Relaxed surfaces of NbLiNa2O4 (P2/c)

Miller indices refer to the conventional cell with roughly a = 5.7 Å, b = 6.2 Å, c = 5.2 Å, beta = 107.9°. A slab's termination, or an adsorbate's site, needn't be the most stable one. Unless it was free, the lattice is the bulk crystal's, which may come from another functional.

A (010) slab (4 Li, 8 Na, 4 Nb and 16 O atoms), relaxed in r2SCAN:
32
Lattice="5.2733 0 0 -1.7641 5.3769 0 0 0 25.8645" pbc="T T F"
Na 3.073 2.688 7.389
O 4.805 1.138 7.623
O 1.341 4.238 7.623
Li 1.318 0 7.848
Nb 3.955 0 8.802
Na 0.436 2.688 8.991
O 2.297 1.104 9.106
O 3.849 4.273 9.106
O -0.323 1.075 10.512
O 1.196 4.302 10.512
Na 3.073 2.688 10.6
Nb 1.318 0 10.823
O 2.12 1.16 12.047
O -1.248 4.217 12.047
Li 3.955 0 12.095
Na 0.436 2.688 12.236
Na 3.073 2.688 13.629
Li 1.318 0 13.769
O 4.757 1.16 13.817
O 1.389 4.217 13.817
Nb 3.955 0 15.042
Na 0.436 2.688 15.264
O 2.313 1.075 15.352
O 3.832 4.302 15.352
O -0.34 1.104 16.759
O 1.212 4.273 16.759
Na 3.073 2.688 16.873
Nb 1.318 0 17.062
Li 3.955 0 18.016
O 2.168 1.138 18.241
O -1.296 4.238 18.241
Na 0.436 2.688 18.476

A (011) slab (6 Li, 12 Na, 6 Nb and 24 O atoms), relaxed in r2SCAN:
48
Lattice="5.6589 0 0 1.6439 7.9779 0 0 0 25.6381" pbc="T T F"
Na 3.836 6.492 7.282
O 0.935 0.425 7.487
O 5.153 4.449 7.572
Li 5.871 2.414 7.697
Na 3.256 3.597 8.322
O 1.949 5.864 8.52
O 4.374 1.573 8.552
Nb 6.936 7.913 8.72
Nb 6.03 4.834 9.141
O 5.264 6.858 9.11
O 1.263 3.156 9.249
Na 2.407 1.012 9.399
O 0.426 0.206 10.362
O 4.549 4.27 10.389
Na 3.267 6.17 10.377
Li 5.181 2.27 10.469
Na 2.405 3.399 11.294
O 1.146 5.331 11.281
Li 6.093 7.435 11.522
O 3.567 1.427 11.567
Na 1.583 0.605 12.329
O 4.426 6.455 12.329
O 5.973 2.723 12.416
Nb 5.296 4.771 12.403
Nb 4.378 1.744 13.236
O 3.701 3.792 13.222
O 5.248 0.06 13.31
Na 2.432 5.911 13.309
O 6.106 5.089 14.071
Li 5.225 7.059 14.116
Na 1.61 3.116 14.344
O 2.869 1.185 14.357
O 5.125 2.246 15.249
Li 4.493 4.245 15.17
Na 0.748 0.345 15.262
O 3.589 6.31 15.276
Na 1.608 5.504 16.239
O 2.752 3.36 16.389
Nb 3.644 1.682 16.497
O 6.054 7.636 16.528
Nb 4.381 6.58 16.918
O 2.066 0.652 17.118
O 5.3 4.942 17.087
Na 0.759 2.918 17.316
Li 3.803 4.102 17.941
O 4.521 2.066 18.066
O 3.08 6.091 18.151
Na 0.179 0.023 18.356

A (10-1) slab (6 Li, 12 Na, 6 Nb and 24 O atoms), relaxed in r2SCAN:
48
Lattice="6.2082 0 0 0 6.4207 0 0 0 26.3146" pbc="T T F"
O 4.153 5.857 7.111
O 0.46 1.944 7.244
Na 5.462 3.982 7.253
Na 2.495 4.17 7.346
Li 2.128 0.942 7.615
O 3.87 2.201 7.611
Nb 5.185 0.867 7.738
O 0.659 5.682 7.893
O 5.353 0.714 9.64
O 2.143 0.698 9.796
Na 0.748 2.504 9.8
Na 3.732 2.582 9.835
O 2.247 4.31 9.805
Nb 0.959 5.645 9.787
Li 3.867 5.728 10.012
O 5.514 4.275 10.074
O 0.67 5.684 11.821
Na 2.393 1.048 12.031
O 3.976 5.659 12.034
Na 5.41 1.051 12.057
O 3.999 2.87 12.082
Li 2.308 4.283 12.109
Nb 5.255 4.273 12.062
O 0.679 2.816 12.271
O 5.53 4.261 14.043
Li 3.9 2.794 14.205
O 2.21 4.207 14.232
O 2.232 1.418 14.28
Nb 0.953 2.805 14.253
Na 0.799 6.027 14.258
Na 3.815 6.03 14.284
O 5.538 1.394 14.493
O 0.694 2.803 16.241
Li 2.341 1.35 16.303
Nb 5.249 1.432 16.528
O 3.962 2.767 16.51
Na 2.476 4.495 16.48
Na 5.46 4.574 16.514
O 4.065 6.379 16.518
O 0.856 6.363 16.674
O 5.549 1.395 18.421
Nb 1.024 6.21 18.577
O 2.338 4.876 18.704
Li 4.081 6.136 18.699
Na 3.713 2.907 18.969
Na 0.746 3.096 19.062
O 5.748 5.134 19.07
O 2.056 1.221 19.204

A (021) slab (8 Li, 16 Na, 8 Nb and 32 O atoms), relaxed in r2SCAN:
64
Lattice="5.6589 0 0 -2.371 11.7882 0 0 0 26.3556" pbc="T T F"
O 0.857 11.736 7.379
Na 2.113 1.9 7.739
Na -1.049 10.655 7.654
O 2.718 9.824 8.519
O 0.171 0.837 8.623
O 0.898 3.577 8.593
Nb 1.856 11.448 8.864
Li 0.251 5.321 9.45
Li 1.265 8.761 9.461
Nb -0.414 2.675 9.569
O 3.557 1.575 9.679
O 0.436 10.455 9.923
O 4.362 4.296 9.968
O -0.314 7.323 9.966
Na 3.324 6.291 10.424
Na -1.618 9.293 10.357
Na 1.531 0.456 10.518
Na 2.387 3.467 10.577
O 2.748 11.155 11.11
O 0.401 2.369 11.191
O 1.309 5.497 11.204
O 1.997 8.296 11.231
Nb 0.424 7.105 11.674
Li 4.407 1.266 11.965
Li -0.501 4.271 11.993
Nb 1.257 10.284 11.965
O -0.295 9.002 12.355
O 2.753 0.079 12.473
O -1.122 6.199 12.564
O 3.583 3.118 12.731
Na 1.601 2.079 13.164
Na 2.398 5.043 13.189
Na 3.261 8.035 13.166
Na -1.601 10.999 13.192
O 2.076 9.96 13.625
O 1.122 6.88 13.791
O 5.277 1.211 13.882
O 0.295 4.076 14.001
Li 3.623 0.024 14.39
Nb 4.402 2.794 14.39
Li 0.501 8.807 14.363
Nb -0.424 5.973 14.681
O 3.662 4.782 15.125
O 2.911 1.923 15.246
O -1.309 7.581 15.152
O -0.401 10.709 15.164
Na 0.84 0.834 15.838
Na 3.272 9.611 15.779
Na 2.334 6.787 15.932
Na 1.618 3.785 15.999
O -0.436 2.623 16.432
O 0.314 5.755 16.39
O 1.297 8.783 16.387
O 2.102 11.503 16.677
Nb 0.414 10.403 16.787
Li 4.394 4.317 16.894
Li -0.251 7.758 16.905
Nb 3.803 1.63 17.491
O 2.2 0.453 17.733
O 2.941 3.254 17.836
O -0.898 9.501 17.763
Na -2.113 11.178 18.616
Na 1.049 2.423 18.702
O 4.802 1.343 18.977
